Relaxed surfaces of ZrBe2Ni3 (Cmmm)

Miller indices refer to the conventional cell with roughly a = 4.5 Å, b = 8.2 Å, c = 3.7 Å. A slab's termination, or an adsorbate's site, needn't be the most stable one. Unless it was free, the lattice is the bulk crystal's, which may come from another functional.

A (010) slab (8 Be, 12 Ni and 4 Zr atoms), relaxed in LDA with the first 9 atoms held:
24
Lattice="3.7137 0 0 0 4.4688 0 0 0 29.5487" pbc="T T F"
Ni 0 0 12.947
Be 1.857 1.117 13.499
Be 1.857 3.352 13.499
Ni 0 2.234 14.05
Zr 0 0 15.498
Ni 1.857 2.234 15.498
Ni 0 2.234 16.946
Be 1.857 1.117 17.498
Be 1.857 3.352 17.498
Ni 1.857 2.234 7.548
Zr 0 0 7.591
Ni 0 2.234 8.947
Be 1.857 1.109 9.502
Be 1.857 3.36 9.502
Ni 0 0 10.031
Ni 1.857 0 11.501
Zr 0 2.234 11.508
Ni 0 0 18.039
Ni 1.857 0 19.49
Zr 0 2.234 19.521
Ni 0 0 21.037
Be 1.857 1.114 21.42
Be 1.857 3.355 21.42
Ni 0 2.234 21.941

A (110) slab (8 Be, 12 Ni and 4 Zr atoms), relaxed in LDA with the first 9 atoms held:
24
Lattice="3.7137 0 0 0 4.581 0 0 0 29.3602" pbc="T T F"
Be 1.857 0.979 12.107
Ni 1.857 3.269 12.107
Ni 0 2.006 12.813
Be 1.857 2.069 14.058
Zr 0 4.359 14.058
Ni 0 2.132 15.302
Ni 1.857 0.868 16.008
Be 1.857 3.159 16.008
Ni 0 4.185 16.715
Ni 0 2.258 7.678
Be 1.857 3.392 8.212
Ni 1.857 1.158 8.432
Ni 0 4.407 8.836
Zr 0 2.182 10.135
Be 1.857 4.455 10.185
Ni 0 4.534 11.406
Zr 0 1.958 17.959
Be 1.857 4.25 17.959
Ni 0 4.313 19.201
Be 1.857 0.765 19.905
Ni 1.857 3.074 19.953
Ni 0 1.758 20.681
Be 1.857 1.903 21.75
Zr 0 4.101 21.696

A (201) slab (24 Be, 36 Ni and 12 Zr atoms), relaxed in LDA:
72
Lattice="7.9982 0 0 0 8.6681 0 0 0 26.4873" pbc="T T F"
Ni 0 0.256 7.897
Ni 1.456 2.018 8.459
Ni 6.543 2.018 8.459
Be 1.91 4.196 8.523
Be 6.088 4.196 8.523
Ni 2.602 6.311 8.501
Ni 5.396 6.311 8.501
Be 2.068 8.514 8.487
Be 5.931 8.514 8.487
Zr 3.999 2.081 8.621
Zr 0 6.473 8.589
Ni 3.999 7.969 9.348
Ni 0 3.584 9.391
Zr 0 0.848 10.35
Ni 2.577 0.871 10.383
Ni 5.421 0.871 10.383
Be 2.011 3.038 10.369
Be 5.987 3.038 10.369
Ni 1.419 5.205 10.37
Zr 3.999 5.215 10.366
Ni 6.579 5.205 10.37
Be 2.019 7.365 10.375
Be 5.979 7.365 10.375
Ni 3.999 2.509 11.289
Ni 0 6.835 11.295
Be 1.999 1.892 12.289
Be 5.999 1.892 12.289
Zr 0 4.035 12.262
Ni 2.546 4.063 12.286
Ni 5.452 4.063 12.286
Be 2 6.225 12.284
Be 5.999 6.225 12.284
Ni 1.45 8.395 12.289
Zr 3.999 8.381 12.272
Ni 6.548 8.395 12.289
Ni 3.999 5.656 13.233
Ni 0 1.313 13.255
Be 2 0.743 14.204
Be 5.999 0.743 14.204
Ni 1.453 2.906 14.201
Zr 3.999 2.934 14.225
Ni 6.545 2.906 14.201
Be 2 5.077 14.199
Be 5.998 5.077 14.199
Ni 2.549 7.242 14.198
Ni 5.449 7.242 14.198
Zr 0 7.256 14.216
Ni 3.999 0.134 15.193
Ni 0 4.46 15.198
Zr 0 1.754 16.121
Ni 2.58 1.764 16.118
Ni 5.418 1.764 16.118
Be 1.988 3.931 16.118
Be 6.01 3.931 16.118
Ni 1.422 6.098 16.104
Zr 3.999 6.121 16.137
Ni 6.576 6.098 16.104
Be 1.98 8.272 16.113
Be 6.018 8.272 16.113
Ni 3.999 3.384 17.096
Ni 0 7.668 17.139
Zr 3.999 0.496 17.898
Zr 0 4.888 17.866
Ni 1.397 0.658 17.986
Ni 6.601 0.658 17.986
Be 2.089 2.773 17.965
Be 5.909 2.773 17.965
Ni 2.543 4.951 18.029
Ni 5.455 4.951 18.029
Be 1.932 7.123 18
Be 6.067 7.123 18
Ni 3.999 6.713 18.59

A (001) slab (8 Be, 12 Ni and 4 Zr atoms), relaxed in LDA with the first 12 atoms held:
24
Lattice="4.4688 0 0 2.2344 3.9991 0 0 0 27.9979" pbc="T T F"
Ni 2.234 0 11.214
Be 1.117 2 11.214
Be 3.352 2 11.214
Zr 0 0 13.071
Ni 2.234 1.448 13.071
Ni 4.469 2.551 13.071
Ni 2.234 0 14.927
Be 1.117 2 14.927
Be 3.352 2 14.927
Zr 0 0 16.784
Ni 2.234 1.448 16.784
Ni 4.469 2.551 16.784
Ni 2.234 0 7.53
Be 1.117 2 7.576
Be 3.352 2 7.576
Zr 0 0 9.264
Ni 2.234 1.443 9.363
Ni 4.469 2.556 9.363
Be 1.117 2 18.635
Be 3.352 2 18.635
Ni 2.234 0 18.665
Zr 0 0 20.249
Ni 2.234 1.468 20.489
Ni 4.469 2.531 20.489

A (221) slab (24 Be, 36 Ni and 12 Zr atoms), relaxed in LDA:
72
Lattice="4.581 0 0 -0.2217 16.7791 0 0 0 25.3612" pbc="T T F"
Zr 4.525 0.049 7.8
Ni 2.363 3.815 8.197
Ni -0.012 12.244 8.204
Be 3.342 5.803 8.393
Be 0.976 14.262 8.361
Be 2.299 1.636 8.476
Ni 0.958 5.658 8.535
Be 0.049 10.033 8.501
Ni 3.21 14.162 8.458
Ni 1.987 16.205 8.581
Ni 4.453 7.738 8.667
Zr 0.001 3.348 9.287
Zr 2.202 11.799 9.29
Ni 2.328 7.154 9.752
Ni -0.04 15.533 9.877
Be 3.371 9.099 10.036
Be 1.216 0.725 10.131
Ni 3.519 0.751 10.081
Be 2.29 4.909 10.117
Ni 1.098 9.085 10.099
Be -0.089 13.322 10.102
Ni 4.414 11.086 10.327
Ni 2.225 2.697 10.389
Zr -0.003 6.553 10.903
Zr 2.213 14.956 10.933
Ni 2.368 10.427 11.536
Ni 0.155 2.052 11.594
Ni 3.499 4.041 11.827
Be 2.32 8.203 11.804
Ni 1.115 12.415 11.788
Be 3.395 12.409 11.823
Be -0.103 16.611 11.849
Be 1.198 4.028 11.85
Ni 2.218 5.997 12.034
Ni -0.156 14.376 12.066
Zr 0.025 9.842 12.627
Zr 2.376 1.495 12.734
Ni 0.184 5.34 13.327
Ni 2.335 13.74 13.295
Be 1.204 7.309 13.511
Ni 3.483 7.296 13.534
Be 2.283 11.505 13.512
Be 3.365 15.707 13.539
Be 0.081 3.134 13.557
Ni 1.064 15.701 13.573
Ni 0.034 0.91 13.826
Ni 2.246 9.285 13.767
Zr -0.033 13.16 14.428
Zr 2.404 4.784 14.458
Ni 2.568 0.251 15.034
Ni 0.177 8.64 14.972
Be 0.111 6.428 15.244
Be 1.185 10.612 15.231
Be 3.611 2.238 15.325
Ni 1.303 2.252 15.262
Ni 3.463 10.586 15.28
Be 2.269 14.794 15.259
Ni 2.219 12.583 15.484
Ni 0.073 4.183 15.609
Zr 2.4 7.989 16.074
Zr -0.023 16.317 16.071
Ni 2.529 3.599 16.694
Ni 1.443 5.679 16.826
Ni 0.193 11.911 16.78
Be 2.353 1.304 16.86
Be 0.103 9.701 16.885
Ni 3.551 13.954 16.904
Be 3.641 5.534 16.968
Be 1.204 13.854 17
Ni 0.038 7.522 17.164
Ni 2.191 15.872 17.157
Zr 2.458 11.288 17.561

A (131) slab (12 Be, 18 Ni and 6 Zr atoms), relaxed in LDA with the first 12 atoms held:
36
Lattice="5.8104 0 0 0.6551 5.8607 0 0 0 25.803" pbc="T T F"
Be 1.391 1.483 11.398
Ni 5.155 1.338 12.288
Be 3.109 0.439 12.372
Ni 0.532 3.37 12.372
Zr 3.437 3.37 12.372
Ni 1.718 5.402 12.456
Be 5.483 5.256 13.347
Ni 3.437 5.111 14.237
Zr 1.063 1.282 14.321
Ni 3.969 1.282 14.321
Be 1.391 4.212 14.321
Ni 5.155 3.314 14.405
Be 6.107 5.682 7.715
Ni 4.106 5.51 8.437
Ni 5.828 3.739 8.537
Zr 1.654 1.597 8.595
Ni 4.799 1.635 8.555
Be 2.032 4.656 8.577
Be 3.755 3.572 9.414
Ni 1.723 3.393 10.316
Be 5.485 2.551 10.45
Ni 2.883 5.467 10.432
Zr 5.811 5.478 10.396
Ni 3.437 1.643 10.488
Be 3.106 3.174 15.279
Ni 1.067 3.018 16.195
Be 4.83 2.107 16.254
Ni 2.283 5.054 16.278
Zr 5.167 5.05 16.274
Ni 2.78 1.274 16.378
Be 0.757 1.118 17.284
Zr 2.883 3.086 18.046
Be 2.497 0.016 18.081
Ni 4.515 0.903 18.132
Ni 5.497 3.065 18.106
Ni 1.036 5.005 18.253

A (130) slab (10 Be, 15 Ni and 5 Zr atoms), relaxed in LDA with the first 12 atoms held:
30
Lattice="3.7137 0 0 0 7.8054 0 0 0 25.4016" pbc="T T F"
Ni 1.857 1.789 11.033
Be 1.857 5.691 11.033
Ni 0 6.368 12.079
Zr 0 3.708 12.178
Be 1.857 7.61 12.178
Ni 0 1.047 12.276
Be 1.857 1.724 13.322
Ni 1.857 5.626 13.322
Ni 0 2.4 14.369
Be 1.857 3.642 14.467
Zr 0 7.545 14.467
Ni 0 4.885 14.566
Ni 0 6.585 7.618
Be 1.857 7.716 7.648
Ni 0 1.187 7.723
Zr 0 3.941 7.774
Ni 1.857 5.655 8.642
Be 1.857 1.859 8.75
Ni 0 2.551 9.78
Be 1.857 3.758 9.894
Zr 0 7.691 9.871
Ni 0 5.019 10.001
Ni 1.857 1.632 15.603
Be 1.857 5.578 15.597
Zr 0 3.579 16.712
Ni 0 6.262 16.681
Ni 0 0.89 16.935
Be 1.857 7.453 16.852
Be 1.857 1.714 17.701
Ni 1.857 5.121 17.666

A (111) slab (10 Be, 15 Ni and 5 Zr atoms), relaxed in LDA with the first 12 atoms held:
30
Lattice="4.581 0 0 2.1796 5.3861 0 0 0 27.9621" pbc="T T F"
Zr 2.401 2.296 11.535
Ni 3.491 4.989 11.535
Be 5.782 4.989 11.535
Ni 4.629 1.394 12.393
Be 4.692 3.576 12.88
Ni 2.575 0.371 13.366
Ni 1.312 2.163 14.225
Be 3.602 2.163 14.225
Zr 2.401 4.856 14.225
Ni 4.629 3.955 15.083
Be 2.512 0.75 15.569
Ni 2.575 2.932 16.056
Be 2.552 3.845 7.706
Ni 4.818 0.599 8.05
Ni 3.471 2.329 8.845
Be 1.205 2.447 8.855
Zr 4.64 5.24 8.942
Ni 2.235 4.192 9.718
Be 4.74 1.002 10.213
Ni 4.732 3.199 10.649
Zr 4.795 2.009 16.929
Be 3.581 4.739 16.912
Ni 5.88 4.712 16.93
Ni 2.461 1.122 17.798
Be 2.497 3.308 18.236
Ni 0.384 0.126 18.8
Zr 4.793 4.443 19.399
Ni 3.803 2.025 19.525
Be 1.438 1.866 19.587
Ni 2.392 3.674 20.35

A (100) slab (20 Be, 30 Ni and 10 Zr atoms), relaxed in LDA:
60
Lattice="7.4274 0 0 0 7.9982 0 0 0 26.1719" pbc="T T F"
Be 1.857 1.926 7.684
Be 1.857 6.072 7.684
Ni 0.001 1.408 8.613
Ni 3.713 1.408 8.613
Ni 0.001 6.59 8.613
Ni 3.713 6.59 8.613
Ni 1.857 0 8.693
Zr 0.104 3.999 8.737
Zr 3.609 3.999 8.737
Ni 5.571 0 8.847
Be 5.571 2.048 9.682
Be 5.571 5.95 9.682
Be 1.857 2.006 9.765
Be 1.857 5.992 9.765
Ni 5.571 3.999 10.721
Zr 3.752 0 10.846
Zr 7.389 0 10.846
Ni 1.857 3.999 10.805
Ni 3.718 2.554 10.858
Ni 7.423 2.554 10.858
Ni 3.718 5.444 10.858
Ni 7.423 5.444 10.858
Be 1.857 1.995 11.98
Be 5.571 2.019 11.959
Be 1.857 6.003 11.98
Be 5.571 5.979 11.959
Ni 1.857 0 13.106
Ni 5.571 0 13.066
Ni 0 1.446 13.086
Ni 3.714 1.446 13.086
Zr 0 3.999 13.086
Zr 3.714 3.999 13.086
Ni 0 6.552 13.086
Ni 3.714 6.552 13.086
Be 1.857 2.019 14.213
Be 5.571 1.995 14.192
Be 1.857 5.979 14.213
Be 5.571 6.003 14.192
Zr 0.038 0 15.326
Zr 3.675 0 15.326
Ni 0.004 2.554 15.313
Ni 3.71 2.554 15.313
Ni 0.004 5.444 15.313
Ni 3.71 5.444 15.313
Ni 5.571 3.999 15.367
Ni 1.857 3.999 15.45
Be 5.571 2.006 16.407
Be 5.571 5.992 16.407
Be 1.857 2.048 16.49
Be 1.857 5.95 16.49
Ni 1.857 0 17.325
Zr 3.818 3.999 17.435
Zr 7.323 3.999 17.435
Ni 5.571 0 17.479
Ni 3.715 1.408 17.559
Ni 7.426 1.408 17.559
Ni 3.715 6.59 17.559
Ni 7.426 6.59 17.559
Be 5.571 1.926 18.488
Be 5.571 6.072 18.488

A (041) slab (24 Be, 36 Ni and 12 Zr atoms), relaxed in LDA:
72
Lattice="8.7265 0 0 -2.2884 8.6396 0 0 0 25.5634" pbc="T T F"
Zr 6.183 8.567 7.75
Ni 4.401 1.172 8.134
Ni 3.248 5.475 8.167
Ni 6.679 1.52 8.433
Ni 5.406 6.302 8.429
Be 2.217 1.734 8.51
Be 1.639 3.903 8.507
Be 1.085 6.07 8.525
Be 0.516 8.231 8.527
Ni 0.13 2.321 8.773
Ni -1.021 6.688 8.78
Zr 4.329 3.448 9.305
Zr 3.268 7.806 9.281
Ni -0.102 4.598 9.568
Ni 1.137 0.299 9.735
Be 7.185 3.057 10.125
Be 6.602 5.222 10.12
Ni 3.388 0.916 10.179
Be 7.786 0.894 10.216
Ni 2.198 5.188 10.186
Be 6.057 7.39 10.212
Ni 5.653 1.501 10.53
Ni 4.479 5.806 10.52
Zr 1.221 2.666 11.014
Zr 0.094 6.928 11.026
Ni 5.568 3.788 11.479
Ni 4.431 8.107 11.525
Ni 0.264 0.065 11.911
Be 4.606 0.061 11.898
Be 4.058 2.228 11.907
Ni -0.889 4.391 11.864
Be 3.482 4.392 11.909
Be 2.886 6.546 11.902
Ni 2.501 0.663 12.304
Ni 1.36 4.983 12.34
Zr 6.825 1.829 12.787
Zr 5.683 6.107 12.776
Ni 2.421 2.953 13.224
Ni 1.28 7.273 13.26
Be 0.895 1.39 13.661
Be 0.3 3.544 13.655
Ni 4.671 3.545 13.699
Be -0.276 5.708 13.657
Be -0.824 7.875 13.665
Ni 3.518 7.871 13.652
Ni 5.788 8.469 14.038
Ni 6.94 4.148 14.084
Zr 3.688 1.008 14.537
Zr 2.561 5.27 14.55
Ni 8.029 2.13 15.043
Ni 6.855 6.435 15.034
Be 4.722 7.042 15.348
Be 6.451 0.546 15.352
Ni 1.584 2.748 15.378
Be 5.906 2.714 15.444
Be 5.324 4.879 15.439
Ni 0.394 7.02 15.385
Ni 2.645 7.637 15.829
Ni 3.884 3.338 15.996
Zr 0.514 0.13 16.282
Zr -0.547 4.488 16.258
Ni 4.802 1.248 16.783
Ni 3.652 5.615 16.79
Be 2.697 1.866 17.039
Be 0.977 8.345 17.036
Ni 7.102 1.634 17.134
Be 2.143 4.033 17.056
Be 1.564 6.202 17.054
Ni 5.829 6.416 17.131
Ni 0.534 2.461 17.396
Ni -0.619 6.764 17.429
Zr 4.036 8.009 17.814
